Relaxed structures: C2/m Ta2Te3(20-1) on R-3m NaErS2(0001)

3 cells of Ta2Te3(20-1) on 8 of NaErS2(0001), with [010] along [1-540]; the film is strained by +0.4% and −2.5% in the plane and +1.1% along its normal. The learned potential PET-MAD placed the film on the substrate, for up to three pairs of terminations. DFT then relaxed up to 6 Å on each side of the interface, with the rest of the substrate held and the rest of the film rigid, and the same atoms of each slab alone.

The interface (24 Er, 24 Na, 48 S, 24 Ta and 36 Te atoms), relaxed in r2SCAN+rVV10:
156
Lattice="-9.785 3.3896 0 -1.957 -10.1688 0 0 0 48" pbc="T T F"
Na -7.855 -6.795 7.161
Na -9.812 -3.405 7.161
Na -1.984 -3.405 7.161
Na -3.941 -0.016 7.161
S -5.878 -7.913 8.527
S -7.835 -4.523 8.527
S -9.792 -1.134 8.527
S -1.964 -1.134 8.527
S -1.956 -7.907 8.581
S -3.913 -4.517 8.581
S -5.87 -1.127 8.581
S -7.827 2.262 8.581
Er -3.9 -9.033 10.061
Er -9.808 -5.661 10.111
Er -1.98 -5.661 10.111
Er -5.857 -5.643 10.061
Er -7.814 -2.253 10.061
Er -3.937 -2.271 10.111
Er -9.771 1.136 10.061
Er -5.894 1.118 10.111
S -7.811 -6.767 11.613
S -3.934 -6.79 11.617
S -9.768 -3.377 11.613
S -5.891 -3.4 11.617
S -1.94 -3.377 11.613
S -7.848 -0.01 11.617
S -3.897 0.012 11.613
S -0.02 -0.01 11.617
Na -5.871 -7.909 13.396
Na -1.957 -7.909 13.396
Na -7.828 -4.52 13.396
Na -3.914 -4.519 13.396
Na -9.785 -1.13 13.396
Na -5.871 -1.13 13.396
Na -1.957 -1.13 13.396
Na -7.828 2.26 13.396
S -3.914 -9.039 15.172
S -9.785 -5.649 15.172
S -5.871 -5.649 15.172
S -1.957 -5.649 15.172
S -7.828 -2.26 15.172
S -3.914 -2.26 15.172
S -9.785 1.13 15.172
S -5.871 1.13 15.172
Er -7.828 -6.779 16.669
Er -3.914 -6.779 16.669
Er -9.785 -3.39 16.669
Er -5.871 -3.39 16.669
Er -1.957 -3.39 16.669
Er -7.828 0 16.669
Er -3.914 0 16.669
Er 0 0 16.669
S -5.871 -7.909 18.166
S -1.957 -7.909 18.166
S -7.828 -4.52 18.166
S -3.914 -4.519 18.166
S -9.785 -1.13 18.166
S -5.871 -1.13 18.166
S -1.957 -1.13 18.166
S -7.828 2.26 18.166
Na -3.914 -9.039 19.942
Na -9.785 -5.649 19.942
Na -5.871 -5.649 19.942
Na -1.957 -5.649 19.942
Na -7.828 -2.26 19.942
Na -3.914 -2.26 19.942
Na -9.785 1.13 19.942
Na -5.871 1.13 19.942
S -11.735 -6.77 21.723
S -7.843 -6.788 21.715
S -3.903 -6.768 21.724
S -9.807 -3.396 21.717
S -5.857 -3.383 21.716
S -1.979 -3.391 21.723
S -7.812 0.011 21.711
S -3.922 -0.009 21.717
Er -5.856 -7.904 23.21
Er -7.82 -4.51 23.203
Er -9.768 -1.113 23.196
Er -5.884 -1.141 23.24
Er -1.942 -1.116 23.225
Er -7.849 2.25 23.245
Er -1.985 -7.922 23.256
Er -3.942 -4.527 23.254
S -3.93 -9.038 24.711
S -5.897 -5.655 24.69
S -9.787 -5.645 24.716
S -1.957 -5.636 24.721
S -7.824 -2.252 24.679
S -3.914 -2.253 24.747
S -9.784 1.126 24.696
S -5.865 1.118 24.715
Na -9.738 -3.327 26.124
Na -7.844 -6.838 26.178
Na -1.923 -3.376 26.162
Na -3.914 0.015 26.235
Te -1.994 -7.143 28.496
Te -5.202 -5.977 28.475
Te -8.442 -4.842 28.525
Te -6.025 1.683 29.241
Te -9.286 2.809 29.226
Te -2.317 -3.192 29.29
Te -5.579 -2.071 29.253
Te -8.839 -0.937 29.254
Te -2.768 0.543 29.256
Ta -3.284 -5.674 30.476
Ta -6.507 -4.54 30.486
Ta -9.808 -3.412 30.467
Ta -2.505 -8.597 30.799
Ta -5.767 -7.447 30.795
Ta -9.043 -6.334 30.799
Ta -1.569 -1.234 31.14
Ta -4.863 -0.103 31.132
Ta -8.118 1.026 31.128
Ta -0.815 -4.158 31.408
Ta -4.092 -3.023 31.407
Ta -7.341 -1.888 31.398
Te -1.773 -6.606 32.61
Te -5.026 -5.475 32.628
Te -8.293 -4.338 32.599
Te -4.601 -9.249 32.682
Te -7.859 -8.113 32.68
Te -11.116 -6.986 32.69
Te -2.158 -2.735 33.396
Te -5.42 -1.605 33.396
Te -8.682 -0.475 33.396
Te -3.7 -6.954 35.835
Te -6.962 -5.824 35.835
Te -10.224 -4.694 35.835
Te -1.272 -0.442 36.58
Te -4.534 0.688 36.58
Te -7.796 1.818 36.58
Te -0.829 -4.189 36.688
Te -4.091 -3.059 36.688
Te -7.352 -1.929 36.688
Ta -1.75 -6.633 37.793
Ta -5.012 -5.504 37.793
Ta -8.274 -4.374 37.793
Ta -4.292 -8.451 38.122
Ta -7.554 -7.322 38.122
Ta -10.816 -6.192 38.122
Ta -3.332 -1.049 38.504
Ta -6.593 0.081 38.504
Ta -9.855 1.211 38.504
Ta -2.588 -3.981 38.85
Ta -5.849 -2.851 38.85
Ta -9.111 -1.722 38.85
Te -3.516 -6.441 39.957
Te -6.778 -5.311 39.957
Te -10.039 -4.181 39.957
Te -1.127 -0.016 40.051
Te -4.389 1.113 40.051
Te -7.651 2.243 40.051
Te -3.901 -2.53 40.827
Te -7.163 -1.4 40.827
Te -10.425 -0.27 40.827

The strained slab of C2/m Ta2Te3(20-1) alone (24 Ta and 36 Te atoms), relaxed in r2SCAN+rVV10:
60
Lattice="-9.785 3.3896 0 -1.957 -10.1688 0 0 0 25.6" pbc="T T F"
Te -1.966 -7.106 6.662
Te -5.228 -5.976 6.662
Te -8.489 -4.846 6.662
Te -2.778 0.557 7.422
Te -6.04 1.687 7.423
Te -9.302 2.817 7.423
Te -2.326 -3.19 7.45
Te -5.587 -2.061 7.45
Te -8.849 -0.931 7.451
Ta -3.292 -5.668 8.649
Ta -6.553 -4.538 8.649
Ta -9.815 -3.408 8.649
Ta -2.519 -8.573 8.972
Ta -5.781 -7.443 8.972
Ta -9.043 -6.314 8.972
Ta -1.602 -1.224 9.317
Ta -4.864 -0.094 9.317
Ta -8.125 1.036 9.317
Ta -0.827 -4.137 9.589
Ta -4.088 -3.007 9.589
Ta -7.35 -1.877 9.589
Te -1.782 -6.585 10.789
Te -5.044 -5.456 10.789
Te -8.306 -4.325 10.789
Te -4.607 -9.23 10.862
Te -7.869 -8.1 10.862
Te -11.131 -6.97 10.862
Te -2.166 -2.722 11.583
Te -5.428 -1.592 11.583
Te -8.69 -0.462 11.583
Te -3.708 -6.941 14.022
Te -6.97 -5.811 14.022
Te -10.232 -4.681 14.022
Te -1.28 -0.429 14.767
Te -4.542 0.701 14.767
Te -7.803 1.831 14.767
Te -0.837 -4.176 14.875
Te -4.098 -3.046 14.875
Te -7.36 -1.916 14.875
Ta -1.758 -6.62 15.979
Ta -5.02 -5.491 15.979
Ta -8.281 -4.361 15.979
Ta -4.3 -8.438 16.309
Ta -7.562 -7.309 16.309
Ta -10.823 -6.179 16.309
Ta -3.339 -1.036 16.691
Ta -6.601 0.094 16.691
Ta -9.863 1.224 16.691
Ta -2.595 -3.968 17.037
Ta -5.857 -2.838 17.037
Ta -9.119 -1.708 17.037
Te -3.524 -6.428 18.144
Te -6.785 -5.298 18.144
Te -10.047 -4.168 18.144
Te -1.135 -0.003 18.238
Te -4.397 1.127 18.238
Te -7.659 2.256 18.238
Te -3.909 -2.517 19.014
Te -7.171 -1.387 19.014
Te -10.432 -0.257 19.014
